Ta4GaTe2Se2S4 (Imm2)

This crystal was modelled from Ta4GaTe4S4 (F-43m; itself a constructed crystal) by replacing 50% of the Te by Se in an ordered pattern.

How was it computed?
The geometry is from r2SCAN (our DFT code, 500 eV cutoff) under symmetry constraints. Values from the hybrid HSE06 (our DFT code), PBEsol (our DFT code) and the machine-learned potential PET-MAD-S 1.6 follow a separate relaxation.

Computing times, on virtual CPUs of a shared AMD EPYC server
Method | k-points | One run
r2SCAN (our DFT code) | 5×5×5 | 2.5 min on 1 CPU
r2SCAN (VASP) | 5×5×5 | not given
PBEsol (our DFT code) | 5×5×5 | 92 s on 1 CPU
r2SCAN+SOC (our DFT code) | 5×5×5 | 2.1 min on 4 CPUs
MS1 (VASP) | 5×5×5 | not given
HSE06 (our DFT code) | 5×5×5 | 87 s on 8 CPUs
PET-MAD-S 1.6 | n/a | under 1 s on 1 CPU
One run is the wall time to compute the 13-atom cell from scratch, at fixed geometry with those k-points, plus any analysis of its bands, orbitals and charges, which differs between methods.

The formation energy's elemental references include the S8 molecule. HSE06 tends to make a metal's bands too wide and its moments too large, so a GGA is often nearer to measurement. The density of states is a broadened average over interpolated bands, and can be 20% or more from the value at the Fermi level itself.

What does the calculation predict?
Property | r2SCAN | HSE06 | PBEsol | PET-MAD-S 1.6
Formation energy (eV/atom) | −0.931 | −0.927 | −0.827 | −0.929
Volume per atom (Å³) | 22.97 | 22.83 | 22.31 | 23.08
Bulk modulus (GPa) | n/a | n/a | 69 | 58
Density of states within 0.4 eV of E_F (states/eV per atom) | 0.28 | 0.22 | 0.34 | n/a
Shear modulus (GPa) | n/a | n/a | 33 | 18
Debye temperature from elasticity (K) | n/a | n/a | 244 | 181

It has no band gap in r2SCAN, and the states at the Fermi level are mainly Ta d. It has none in HSE06 either.

What is known of its stability?
At 0 K, PBEsol finds no imaginary vibration at the zone centre.

Where are the atoms?
data_Ta4GaTe2Se2S4
_symmetry_space_group_name_H-M 'Imm2'
_symmetry_Int_Tables_number 44
_cell_length_a 7.464
_cell_length_b 7.576
_cell_length_c 10.559
_cell_angle_alpha 90
_cell_angle_beta 90
_cell_angle_gamma 90
loop_
_atom_site_label
_atom_site_fract_x
_atom_site_fract_y
_atom_site_fract_z
S1 0.2385 0 0.3735
S2 0 0.2586 0.631
Ga1 0 0 0.9867
Se1 0.271 0 0.8627
Te1 0 0.2703 0.1321
Ta1 0.1883 0 0.6
Ta2 0 0.2098 0.4073